Relaxed structures from a DFT study of an O vacancy in a stack of amorphous HfO2 between Ti3AlC(001) electrodes

They can include metastable forms and reference structures, such as a clean host or a free molecule. Learned potentials proposed many of the starting structures, and made any amorphous part.

A periodic cell (Al24C16Hf63O125Ti56, net moment 0.2 μB), relaxed in r2SCAN:
284
Lattice="11.7866 0 0 0 11.7866 0 0.6227 -0.4848 26.7096" pbc="T T T"
Al 10.201 2.469 0.044
Al 7.431 11.095 0.016
Al 4.412 2.153 0.08
Al 4.561 8.008 0.144
Al 1.632 10.877 0.087
Al 7.417 5.16 0.239
Ti 0.083 6.681 1.813
Ti 8.957 9.621 1.767
Ti 8.938 0.831 1.923
Ti 0.068 3.732 1.909
Ti 2.99 3.708 1.856
Ti 8.995 6.736 1.942
Ti 5.956 0.735 1.962
C 1.549 2.221 1.978
C 4.5 5.157 2.02
C 10.386 5.216 1.971
Ti 2.987 6.581 1.99
C 7.48 8.136 1.961
Ti 0.101 9.617 1.999
Ti 6 9.595 1.994
C 4.488 11.036 2.001
C 10.394 11.094 2.002
Ti 3.003 0.713 2.074
C 7.419 2.245 2.053
Ti 8.898 3.748 2.126
C 1.559 8.115 2.068
Ti 0.082 0.762 2.207
Ti 5.938 3.672 2.172
Ti 6 6.642 2.192
Ti 3.078 9.525 2.194
Al 10.418 8.151 4.047
Ti 7.563 8.291 4.042
Ti 7.461 2.093 4.121
Al 4.482 2.216 4.082
Al 10.372 2.284 4.088
Ti 1.552 2.401 4.055
Ti 4.34 5.14 4.1
Al 1.532 5.181 4.094
Al 7.515 5.183 4.081
Ti 10.542 5.253 4.083
Ti 1.49 7.963 4.112
Al 4.522 8.107 4.097
Al 1.545 11.069 4.098
Ti 4.643 11.099 4.112
Al 7.456 11.086 4.083
Ti 10.24 11.054 4.087
Ti 11.79 0.864 6.035
Ti 5.978 3.69 6.035
Ti 6.034 6.633 5.951
Ti 3.059 9.603 6.02
Ti 3.024 0.795 6.063
C 1.547 2.27 6.097
Ti 8.968 6.697 6.069
C 7.46 8.141 6.103
Ti 11.83 9.61 6.069
Ti 5.993 0.737 6.25
C 7.447 2.246 6.195
Ti 3.031 3.733 6.223
Ti 8.976 3.682 6.153
C 4.536 5.181 6.183
C 10.409 5.214 6.171
C 1.571 8.151 6.166
Ti 5.986 9.621 6.218
C 4.484 11.097 6.24
C 10.384 11.124 6.166
Ti 11.879 3.752 6.338
Ti 3.063 6.657 6.272
Ti 8.884 9.664 6.289
Ti 8.887 0.772 6.366
Ti 11.91 6.662 6.354
Al 1.452 11.195 7.852
Al 4.494 2.221 8
Al 7.478 5.181 7.971
Al 4.682 8.022 7.961
Ti 1.607 2.122 8.146
Al 1.7 5.194 8.086
Al 10.394 8.161 8.063
Ti 1.776 8.613 8.141
Ti 7.473 7.903 8.176
Al 7.347 11.079 8.198
Al 10.378 2.293 8.254
Ti 7.261 2.428 8.287
Ti 4.847 5.059 8.27
Ti 10.227 5.322 8.263
Ti 10.43 11.015 8.29
Ti 4.118 11.063 8.359
O 1.703 5.43 9.909
O 3.997 9.514 9.914
O 6.591 11.076 9.869
Hf 0.287 7.096 10.031
O 1.212 2.223 10.068
O 10.54 2.769 10.121
Hf 3.386 6.735 10.085
O 3.796 0.336 10.235
O 10.746 5.471 10.224
O 7.451 7.994 10.222
O 7.23 2.204 10.306
O 10.224 10.833 10.276
O 4.608 5.011 10.577
Hf 6.582 6.079 10.726
Hf 9.388 8.989 10.717
Hf 0.425 4.057 10.77
Hf 5.88 9.329 10.767
Hf 11.278 0.713 10.877
Hf 5.755 0.858 10.946
O 1.328 11.535 11.02
O 1.994 8.1 11.063
Hf 8.689 3.147 11.261
O 4.921 7.399 11.258
Hf 2.609 1.544 11.405
O 8.378 5.216 11.431
O 11.031 8.115 11.5
Hf 2.803 10.165 11.477
O 9.46 1.369 11.772
O 4.504 2.291 11.899
O 5.04 10.832 11.949
O 2.192 3.675 11.982
O 8.161 10.077 11.99
O 0.533 6.047 12.08
Hf 10.146 6.086 12.378
O 8.804 7.614 12.416
O 10.984 3.993 12.539
O 0.847 1.667 12.596
Hf 4.203 4.195 12.603
O 6.838 0.74 12.72
O 6.282 8.641 12.658
O 5.937 5.555 12.771
O 10.954 11.501 12.773
O 2.938 0.009 12.914
Hf 8.934 -0.116 12.955
Hf 0.942 7.82 13.037
O 1.232 9.778 13.004
O 7.684 3.283 13.066
O 3.742 9.044 13.159
Hf 4.886 7.415 13.444
O 3.395 5.912 13.49
Hf 0.948 -0.124 13.708
Hf 0.678 3.328 13.817
Hf 7.889 8.72 13.754
O 11.004 7.239 14.033
Hf 4.611 10.962 13.99
Hf 7.21 4.889 14.313
O 9.199 5.494 14.257
O 9.38 10.028 14.313
Hf 6.707 1.88 14.402
O 2.695 3.619 14.45
O 5.413 3.587 14.368
O 8.627 0.997 14.576
O 6.535 10.358 14.623
O 4.778 1.074 14.735
O 6.732 7.229 14.683
O 11.374 2.063 14.804
O 1.786 7.564 14.854
O 0.658 5.005 15.189
O 2.076 1.019 15.274
Hf 2.6 5.641 15.431
O 3.32 10.394 15.426
O 4.296 7.328 15.544
O 12.062 10.878 15.462
O 7.9 3.201 15.634
Hf 10.666 5.969 15.641
Hf 3.566 2.384 15.822
Hf 9.796 1.912 15.969
Hf 10.505 9.738 15.959
Hf 2.816 8.682 16.234
O 6.71 0.836 16.389
O 6.794 5.348 16.361
O 8.511 8.853 16.388
Hf 7.475 10.732 16.395
O 10.219 3.937 16.457
O 9.494 11.463 16.516
O 3.604 4.409 16.696
Hf 6.081 7.318 16.714
O 11.096 7.821 16.698
Hf 1.61 -0.028 16.981
O 9.236 6.227 17.058
O 6.066 9.499 17.194
Hf 8.403 4.392 17.309
O 11.461 0.988 17.405
O 2.01 6.971 17.378
O 1.415 9.709 17.375
O 2.189 2.116 17.496
O 4.822 2.338 17.582
O 3.6 -0.182 17.794
O 8.88 1.907 17.893
O 4.862 6.327 17.948
O 3.84 8.694 18.035
O 10.399 9.764 18.14
Hf 9.153 7.962 18.204
Hf 6.799 1.477 18.278
Hf 4.903 4.346 18.384
O 7.233 7.239 18.385
Hf 0.509 8.252 18.432
O 7.759 11.379 18.416
Hf 9.812 0.006 18.571
O 6.902 3.548 18.552
Hf 4.901 10.279 18.742
Hf 0.508 2.397 18.761
Hf 3.477 1.44 19.116
O 11.738 4.258 19.116
O 1.565 0.307 19.194
O 8.929 4.848 19.248
Hf 3.302 7.033 19.215
O 10.712 7.209 19.448
O 5.418 0.493 19.503
O 3.493 5.085 19.726
O 10.757 1.541 19.817
O 1.496 7.363 19.933
O 8.484 8.567 20.02
O 1.986 2.729 20.051
O 4.786 2.95 20.101
O 6.039 5.306 20.118
O 0.469 9.626 20.083
O 6.173 9.536 20.195
Hf 10.599 5.267 20.28
O 3.574 10.029 20.343
Hf 6.696 7.341 20.352
O 7.61 1.917 20.647
Hf 7.592 4.052 20.591
O 9.276 11.404 20.614
O 4.643 7.569 20.687
Hf 1.81 10.943 20.989
O 3.429 0.874 21.161
Hf 9.552 1.509 21.351
O 8.062 6.072 21.404
Hf 7.99 9.987 21.39
O 9.605 3.653 21.451
Hf 4.509 4.768 21.543
Hf 11.574 8.295 21.505
Hf 5.362 1.494 21.582
O 0.814 0.735 21.833
O 11.264 6.184 21.937
Hf 4.784 9.435 21.947
Hf 1.899 2.434 22.023
O 6.168 11.294 22.075
O 6.273 3.46 22.202
O 6.848 8.371 22.285
O 9.793 8.859 22.286
O 3.726 3.134 22.51
O 0.548 3.818 22.615
O 3.032 5.636 22.597
O 1.322 7.691 22.575
O 0.598 10.098 22.619
O 5.662 6.022 22.806
O 3.15 10.538 22.798
O 10.482 1.652 23.091
Hf 7.522 6.578 23.311
O 8.354 10.7 23.293
Hf 1.109 5.799 23.407
O 3.979 8.244 23.361
Hf 10.388 3.799 23.573
O 5.116 1.332 23.665
O 8.407 4.636 23.686
Hf 12.053 0.219 23.79
O 2.157 1.519 23.929
Hf 1.999 8.998 23.953
Hf 6.873 -0.09 24.195
Hf 6.835 3.499 24.271
Hf 4.141 6.427 24.28
Hf 9.671 9.275 24.306
Hf 3.631 -0.047 24.598
O 7.724 1.749 24.581
O 4.99 4.446 24.634
O 11.288 5.298 24.597
O 5.285 10.525 24.578
Hf 3.577 2.976 24.721
O 8.456 7.666 24.676
O 11.416 8.305 24.748
O 10.656 10.952 24.704
O 2.248 4.521 24.84
O 2.177 7.064 24.809
O 1.694 10.88 24.932
O 10.307 3.084 25.378
O 11.951 1.047 25.681
Ti 10.923 4.703 26.548
Al 11.248 7.811 26.528
Ti 1.839 1.536 26.646
Ti 7.916 7.507 26.586
Ti 5.147 10.304 26.615
Ti 7.964 1.846 26.684
Al 2.107 4.628 26.682
Ti 5.41 4.709 26.66
Ti 2.449 7.649 26.707
Ti 11.142 11.013 26.661

A periodic cell (Al24C16Hf63O125Ti56, net moment 0.8 μB), relaxed in r2SCAN:
284
Lattice="11.7866 0 0 0 11.7866 0 0.6227 -0.4848 26.7096" pbc="T T T"
Al 10.196 2.448 0.026
Ti 1.814 8.117 0.007
Al 7.436 11.082 0.022
Al 4.372 2.111 0.077
Al 1.637 10.857 0.072
Al 7.405 5.141 0.234
Al 4.544 7.99 0.183
Ti 0.059 6.663 1.817
Ti 8.945 9.594 1.776
Ti 8.929 0.81 1.933
Ti 0.051 3.704 1.931
Ti 2.978 3.672 1.87
Ti 8.972 6.707 1.944
Ti 5.939 0.713 1.962
C 1.531 2.194 1.997
C 4.479 5.129 2.039
C 10.366 5.188 1.956
Ti 2.968 6.552 2.029
C 7.462 8.111 1.966
Ti 0.094 9.597 1.99
Ti 5.992 9.578 2.006
C 4.472 11.011 1.995
C 10.381 11.067 1.999
Ti 2.981 0.678 2.072
C 7.405 2.218 2.06
Ti 5.913 3.637 2.145
Ti 8.877 3.721 2.121
C 1.543 8.087 2.081
Ti 0.068 0.731 2.216
Ti 5.983 6.613 2.204
Ti 3.062 9.5 2.204
Ti 7.535 8.264 4.05
Ti 7.402 2.078 4.132
Al 4.468 2.177 4.109
Al 10.35 2.245 4.098
Ti 1.579 2.344 4.073
Al 1.513 5.135 4.1
Ti 4.332 5.052 4.12
Al 7.464 5.137 4.097
Ti 10.515 5.241 4.064
Ti 1.44 7.94 4.128
Al 4.497 8.074 4.104
Al 10.392 8.127 4.051
Al 1.526 11.027 4.113
Ti 10.229 11.012 4.088
Ti 4.613 11.085 4.107
Al 7.432 11.067 4.093
Ti 5.964 6.614 5.971
Ti 8.922 6.666 6.046
Ti 3.04 9.537 6.042
Ti 2.997 0.731 6.122
Ti 11.778 0.807 6.059
C 1.522 2.213 6.108
Ti 8.947 3.648 6.143
Ti 5.947 3.66 6.144
C 10.378 5.184 6.134
C 7.413 8.11 6.114
Ti 11.817 9.575 6.116
C 7.409 2.211 6.209
C 4.487 5.135 6.212
Ti 2.982 6.568 6.208
C 1.54 8.107 6.2
Ti 5.974 9.605 6.246
C 4.462 11.032 6.207
C 10.359 11.083 6.163
Ti 5.922 0.738 6.316
Ti 3.066 3.607 6.337
Ti 11.875 3.728 6.308
Ti 8.848 9.633 6.291
Ti 8.857 0.734 6.354
Ti 11.869 6.631 6.384
Al 7.441 5.218 7.947
Al 1.473 11.096 7.941
Al 4.561 7.943 7.99
Al 10.297 8.119 8.044
Al 1.678 5.132 8.106
Al 4.416 2.036 8.209
Ti 1.509 2.095 8.16
Al 10.376 2.257 8.215
Ti 10.164 5.237 8.202
Ti 7.421 7.927 8.194
Ti 1.765 8.482 8.216
Al 7.319 11.118 8.226
Ti 7.387 2.437 8.29
Ti 4.83 5.067 8.312
Ti 4.199 10.953 8.322
Ti 10.393 10.96 8.275
O 4.056 1.118 9.911
O 1.626 5.325 9.928
Hf 11.912 6.936 9.945
O 6.675 11.228 9.929
O 1.275 2.303 10.081
O 10.529 2.661 10.072
O 10.642 5.335 10.11
O 4.134 10.054 10.134
Hf 3.371 6.6 10.232
O 7.391 8.113 10.228
O 10.182 10.815 10.246
O 7.308 2.419 10.286
O 4.706 4.984 10.613
O 1.845 8.085 10.608
Hf 6.529 6.171 10.76
Hf 9.303 8.994 10.754
O 1.317 -0.169 10.9
Hf 11.221 0.726 10.863
Hf 0.267 3.985 10.878
Hf 5.913 1.05 11.015
Hf 5.918 9.564 11.006
O 4.991 7.561 11.175
Hf 2.446 9.994 11.213
Hf 2.657 1.597 11.439
O 8.254 5.273 11.421
O 10.876 7.938 11.401
Hf 8.724 3.204 11.602
O 9.488 1.36 11.825
O 0.385 5.906 11.993
O 8.054 10.117 12.003
O 4.504 2.437 12.077
O 2.126 3.615 12.144
O 5.312 11.191 12.106
O 10.568 3.999 12.4
Hf 10.037 6.103 12.425
O 0.753 1.641 12.55
O 8.674 7.668 12.501
O 3.074 6.342 12.634
O 2.908 -0.063 12.73
O 7.076 1.023 12.688
Hf 4.092 4.329 12.677
O 10.95 11.435 12.698
O 3.585 9.171 12.797
O 1.058 9.572 12.833
O 6.101 8.825 12.918
Hf 8.916 -0.12 13.014
O 5.721 5.655 12.996
Hf 1.116 7.542 12.986
O 7.596 3.454 13.238
Hf 4.639 7.556 13.48
Hf 0.968 11.51 13.549
Hf 7.822 8.764 13.907
O 11.139 7.087 13.979
Hf 4.565 10.799 13.968
Hf 1.028 3.097 14.051
O 9.481 9.98 14.249
O 9.101 5.582 14.336
Hf 6.746 1.88 14.495
O 2.96 4.026 14.5
Hf 7.062 5.015 14.521
O 8.668 1.016 14.64
O 6.75 10.602 14.593
O 5.424 3.539 14.675
O 4.822 0.989 14.763
O 11.24 2.251 14.775
O 1.893 7.588 14.817
O 6.744 7.26 14.852
O 2.051 1.567 14.96
O 0.679 4.924 15.271
O 2.836 10.693 15.251
O 12.048 11.042 15.379
O 4.174 6.798 15.454
Hf 10.656 5.921 15.64
Hf 3.8 2.53 15.761
O 7.934 3.227 15.75
Hf 2.503 5.687 15.91
Hf 10.575 9.771 15.908
Hf 9.803 1.982 16.02
Hf 2.93 8.795 16.07
O 8.595 8.947 16.336
Hf 7.575 10.837 16.41
O 9.582 -0.295 16.527
O 6.783 0.911 16.477
O 6.673 5.337 16.545
O 10.219 4.009 16.555
O 11.148 7.835 16.628
Hf 5.848 7.472 16.74
Hf 1.727 -0.013 16.83
O 3.485 4.337 16.985
O 9.215 6.288 17.047
O 6.186 9.627 17.21
O 1.493 9.767 17.322
O 11.54 1.021 17.36
O 2.287 2.008 17.404
Hf 8.39 4.462 17.369
O 2.017 7.028 17.406
O 4.916 2.368 17.598
O 3.708 -0.222 17.701
O 4.042 8.626 17.825
O 8.978 1.905 17.998
O 4.806 6.323 18.023
Hf 9.151 8.005 18.142
O 10.481 9.756 18.109
O 7.181 7.368 18.321
Hf 6.917 1.492 18.365
Hf 0.523 8.337 18.384
Hf 4.985 4.36 18.457
O 7.883 11.405 18.477
Hf 9.932 0.012 18.573
Hf 0.593 2.391 18.69
O 6.987 3.547 18.663
Hf 4.981 10.299 18.712
Hf 3.55 1.421 19.048
O 1.672 0.269 19.13
O 11.825 4.259 19.058
O 8.967 4.933 19.286
Hf 3.359 7.096 19.29
O 10.755 7.23 19.378
O 5.473 0.479 19.5
O 10.899 1.54 19.813
O 3.528 5.163 19.832
O 1.512 7.444 19.915
O 2.074 2.713 19.983
O 8.542 8.559 20.009
O 4.816 2.958 20.112
O 0.482 9.681 20.058
O 6.098 5.325 20.156
Hf 10.698 5.303 20.211
O 6.235 9.559 20.191
Hf 6.77 7.363 20.32
O 3.603 9.947 20.262
O 9.385 11.409 20.635
O 7.678 1.919 20.707
Hf 7.673 4.075 20.656
O 4.72 7.597 20.713
Hf 1.875 10.951 20.936
O 3.475 0.855 21.12
Hf 9.651 1.524 21.322
O 9.695 3.669 21.423
O 8.106 6.104 21.424
Hf 8.057 10.003 21.367
Hf 11.645 8.313 21.476
Hf 5.389 1.496 21.582
Hf 4.556 4.774 21.583
O 0.858 0.72 21.802
O 11.34 6.192 21.889
Hf 4.851 9.443 21.931
Hf 1.938 2.422 21.962
O 6.209 11.298 22.066
O 6.298 3.465 22.218
O 6.898 8.384 22.274
O 9.853 8.859 22.271
O 3.744 3.127 22.509
O 0.609 3.816 22.595
O 1.376 7.689 22.571
O 0.67 10.085 22.602
O 3.086 5.638 22.652
O 3.218 10.537 22.751
O 5.707 6.022 22.859
O 10.535 1.647 23.082
Hf 7.56 6.596 23.306
O 8.38 10.685 23.29
Hf 1.14 5.8 23.405
O 4.045 8.25 23.364
O 5.135 1.308 23.646
Hf 10.437 3.796 23.55
O 8.445 4.624 23.655
Hf 12.106 0.203 23.768
O 2.186 1.508 23.882
Hf 2.086 8.999 23.92
Hf 6.897 -0.098 24.182
Hf 6.866 3.529 24.285
Hf 4.184 6.441 24.307
Hf 9.707 9.256 24.284
Hf 3.676 -0.037 24.585
O 7.713 1.754 24.592
O 11.306 5.3 24.574
O 5.315 10.51 24.57
Hf 3.55 2.979 24.717
O 4.995 4.422 24.653
O 8.46 7.685 24.692
O 10.712 10.922 24.68
O 2.216 7.069 24.808
O 11.404 8.252 24.755
O 2.225 4.504 24.865
O 1.757 10.874 24.905
O 10.347 3.079 25.358
O 11.968 1.022 25.675
Ti 10.921 4.685 26.538
Al 11.234 7.776 26.529
Ti 7.895 7.482 26.591
Ti 5.161 10.283 26.609
Ti 1.83 1.517 26.669
Ti 7.945 1.809 26.687
Al 2.097 4.607 26.706
Ti 5.387 4.716 26.681
Ti 11.123 10.993 26.655

A periodic cell (Al24C16Hf63O125Ti56, net moment 0.7 μB), relaxed in r2SCAN:
284
Lattice="11.7866 0 0 0 11.7866 0 0.6227 -0.4848 26.7096" pbc="T T T"
Al 10.191 2.433 0.038
Al 1.458 5.076 -0.002
Ti 1.82 8.113 0
Al 7.43 11.057 0.014
Al 4.389 2.123 0.067
Al 1.633 10.837 0.062
Al 7.399 5.119 0.236
Al 4.54 7.968 0.183
Ti 0.05 6.643 1.809
Ti 8.938 9.571 1.767
Ti 5.931 0.695 1.94
Ti 8.919 0.785 1.931
Ti 0.046 3.683 1.935
Ti 2.97 3.653 1.858
Ti 8.963 6.684 1.945
Ti 2.979 0.658 2.043
C 1.526 2.172 1.992
C 4.474 5.108 2.033
C 10.359 5.167 1.959
Ti 2.96 6.525 2.018
C 7.455 8.087 1.964
Ti 0.088 9.576 1.985
Ti 5.989 9.556 1.999
C 4.469 10.989 1.973
C 10.376 11.045 1.988
C 7.4 2.197 2.062
Ti 5.906 3.615 2.146
Ti 8.87 3.7 2.128
C 1.539 8.065 2.063
Ti 0.059 0.714 2.215
Ti 5.977 6.588 2.201
Ti 3.061 9.477 2.203
Al 10.379 8.097 4.035
Ti 7.527 8.242 4.045
Ti 7.387 2.053 4.13
Al 4.462 2.15 4.102
Al 10.341 2.222 4.093
Ti 1.585 2.319 4.069
Ti 4.323 5.024 4.115
Al 1.507 5.103 4.093
Al 7.455 5.115 4.097
Ti 10.509 5.218 4.064
Ti 1.43 7.898 4.098
Al 4.495 8.043 4.092
Al 1.531 11.008 4.087
Al 7.425 11.044 4.081
Ti 10.216 10.983 4.072
Ti 4.612 11.066 4.081
Ti 11.783 0.762 6.014
Ti 5.96 6.591 5.973
Ti 8.916 6.641 6.046
Ti 3.028 9.505 6.001
Ti 2.997 0.697 6.121
C 1.515 2.177 6.108
Ti 5.942 3.635 6.149
Ti 8.933 3.624 6.134
C 10.366 5.151 6.133
C 1.527 8.069 6.147
C 7.414 8.085 6.11
Ti 11.802 9.545 6.053
C 10.351 11.055 6.149
C 7.402 2.183 6.205
C 4.479 5.104 6.205
Ti 2.974 6.534 6.209
Ti 5.977 9.584 6.225
C 4.458 10.998 6.158
Ti 5.914 0.712 6.315
Ti 8.857 0.711 6.331
Ti 3.056 3.569 6.334
Ti 11.859 3.685 6.296
Ti 8.848 9.608 6.276
Ti 11.85 6.601 6.372
Al 1.472 11.031 7.907
Al 7.445 5.196 7.959
Al 4.548 7.93 7.974
Al 10.299 8.109 8.036
Al 1.65 5.081 8.081
Ti 1.47 2.031 8.164
Al 4.409 2.014 8.215
Al 10.37 2.214 8.203
Ti 10.153 5.196 8.201
Ti 7.413 7.907 8.191
Ti 1.691 8.427 8.154
Ti 4.229 10.902 8.241
Al 7.324 11.101 8.213
Ti 7.391 2.411 8.281
Ti 4.852 5.061 8.293
Ti 10.43 10.975 8.268
O 1.607 5.277 9.901
Hf 11.884 6.909 9.916
O 6.697 11.226 9.938
O 4.097 1.198 9.958
O 1.234 2.269 10.105
O 10.491 2.683 10.081
O 10.616 5.319 10.135
O 4.09 10.111 10.138
Hf 3.361 6.541 10.163
O 7.388 8.102 10.244
O 10.192 10.828 10.245
O 7.335 2.367 10.3
O 1.838 7.961 10.486
Hf 2.224 9.96 10.637
O 4.689 4.987 10.686
Hf 6.53 6.18 10.73
Hf 9.348 8.999 10.749
Hf 11.225 0.744 10.852
Hf 0.27 3.976 10.876
Hf 5.915 9.55 10.916
Hf 5.948 1.035 11.027
O 1.354 -0.107 11.057
O 4.853 7.602 11.21
O 8.241 5.298 11.439
O 10.962 7.977 11.414
Hf 2.69 1.645 11.458
Hf 8.782 3.243 11.531
O 9.533 1.387 11.882
O 0.421 5.886 11.995
O 8.11 10.136 12.018
O 4.587 2.431 12.135
O 2.201 3.625 12.146
O 5.283 11.102 12.117
O 10.582 4.014 12.406
Hf 10.076 6.115 12.427
O 8.757 7.697 12.498
O 0.771 1.664 12.612
O 7.044 0.971 12.743
Hf 4.166 4.268 12.722
O 1.506 9.513 12.682
O 11.016 11.345 12.652
O 3.066 6.482 12.784
O 6.188 8.724 12.759
O 3.024 0.188 12.886
Hf 8.977 -0.112 13.031
O 5.784 5.64 12.978
Hf 1.156 7.509 12.986
O 7.656 3.441 13.215
Hf 1.079 11.438 13.44
Hf 4.818 7.452 13.458
Hf 7.842 8.81 13.849
O 11.162 7.091 13.976
Hf 4.586 11.141 13.989
Hf 1.045 3.123 14.07
O 9.137 5.608 14.34
O 9.489 10.011 14.287
O 4.237 9.161 14.422
Hf 6.807 1.944 14.505
O 2.982 4.111 14.51
Hf 7.147 5.017 14.49
O 8.703 1.044 14.646
O 5.451 3.618 14.637
O 6.735 10.607 14.569
O 11.228 2.362 14.794
O 6.7 7.322 14.798
O 4.866 1.139 14.868
O 1.799 7.663 14.897
O 2.067 1.694 15.066
O 0.698 4.975 15.299
O 2.78 10.869 15.288
O 12.034 11.092 15.275
O 4.206 6.899 15.505
O 7.953 3.277 15.744
Hf 10.683 5.96 15.662
Hf 3.785 2.652 15.833
Hf 2.511 5.773 15.889
Hf 10.611 9.822 15.937
Hf 9.831 2.005 16.043
Hf 2.904 8.904 16.021
O 8.606 8.975 16.37
Hf 7.578 10.839 16.391
O 9.588 -0.268 16.54
O 6.816 0.936 16.473
O 6.742 5.41 16.497
O 10.23 4.041 16.599
O 11.144 7.862 16.647
Hf 1.698 0.077 16.808
Hf 5.918 7.422 16.779
O 3.491 4.422 17
O 9.231 6.316 17.061
O 6.132 9.612 17.118
O 1.423 9.798 17.235
O 11.536 1.071 17.349
Hf 8.409 4.497 17.391
O 2.025 7.06 17.424
O 2.291 2.074 17.462
O 4.915 2.407 17.621
O 3.689 -0.201 17.709
O 4.004 8.668 17.792
O 8.967 1.924 18.015
O 4.851 6.341 18.064
O 10.489 9.791 18.129
Hf 9.176 8.03 18.161
O 7.21 7.367 18.348
Hf 6.91 1.512 18.366
Hf 0.534 8.365 18.395
Hf 4.957 4.369 18.521
O 7.857 11.399 18.457
Hf 9.908 0.031 18.586
Hf 0.588 2.418 18.731
O 6.975 3.579 18.658
Hf 4.978 10.309 18.699
O 1.658 0.295 19.135
Hf 3.537 1.421 19.076
O 11.821 4.281 19.102
O 8.957 4.962 19.305
Hf 3.36 7.128 19.286
O 10.777 7.251 19.387
O 5.468 0.494 19.492
O 10.884 1.545 19.822
O 3.513 5.192 19.85
O 1.529 7.481 19.929
O 2.065 2.728 20.023
O 8.548 8.566 20.023
O 4.798 2.971 20.134
O 0.492 9.704 20.055
O 6.084 5.334 20.181
Hf 10.685 5.326 20.242
O 6.239 9.57 20.172
O 3.608 9.972 20.244
Hf 6.768 7.369 20.351
O 9.358 -0.36 20.628
O 7.658 1.931 20.702
Hf 7.659 4.087 20.669
O 4.718 7.628 20.708
Hf 1.878 10.969 20.948
O 3.475 0.859 21.132
Hf 9.632 1.537 21.33
O 9.679 3.676 21.431
O 8.102 6.104 21.444
Hf 8.056 10.007 21.378
Hf 11.653 8.337 21.487
Hf 5.388 1.502 21.598
Hf 4.536 4.783 21.613
O 0.854 0.732 21.811
O 11.328 6.22 21.906
Hf 4.85 9.462 21.927
Hf 1.917 2.442 22
O 6.204 11.304 22.064
O 6.287 3.472 22.224
O 6.895 8.392 22.276
O 9.857 8.883 22.27
O 3.734 3.127 22.525
O 0.579 3.83 22.605
O 1.375 7.696 22.58
O 0.674 10.092 22.596
O 3.064 5.641 22.667
O 3.215 10.549 22.742
O 5.687 6.045 22.844
O 10.52 1.645 23.083
Hf 7.544 6.574 23.333
O 8.379 10.689 23.292
Hf 1.122 5.814 23.428
O 4.043 8.263 23.354
Hf 10.412 3.796 23.567
O 5.152 1.328 23.659
O 8.414 4.607 23.669
Hf 12.097 0.201 23.773
O 2.172 1.513 23.904
Hf 2.099 9.006 23.923
Hf 6.899 -0.106 24.194
Hf 6.836 3.487 24.297
Hf 4.189 6.46 24.314
Hf 9.697 9.247 24.292
Hf 3.668 -0.032 24.601
O 7.73 1.737 24.602
O 4.977 4.44 24.639
O 11.276 5.301 24.582
O 5.307 10.513 24.56
Hf 3.544 2.985 24.732
O 8.456 7.67 24.694
O 11.386 8.227 24.748
O 10.712 10.907 24.676
O 2.215 7.069 24.81
O 2.19 4.487 24.869
O 1.75 10.878 24.897
O 10.343 3.063 25.365
O 11.954 1.009 25.678
Ti 10.912 4.669 26.545
Al 11.224 7.756 26.523
Ti 7.885 7.46 26.592
Ti 5.142 10.24 26.591
Ti 1.822 1.503 26.664
Ti 7.953 1.794 26.693
Ti 5.386 4.693 26.671
Ti 11.116 10.979 26.652
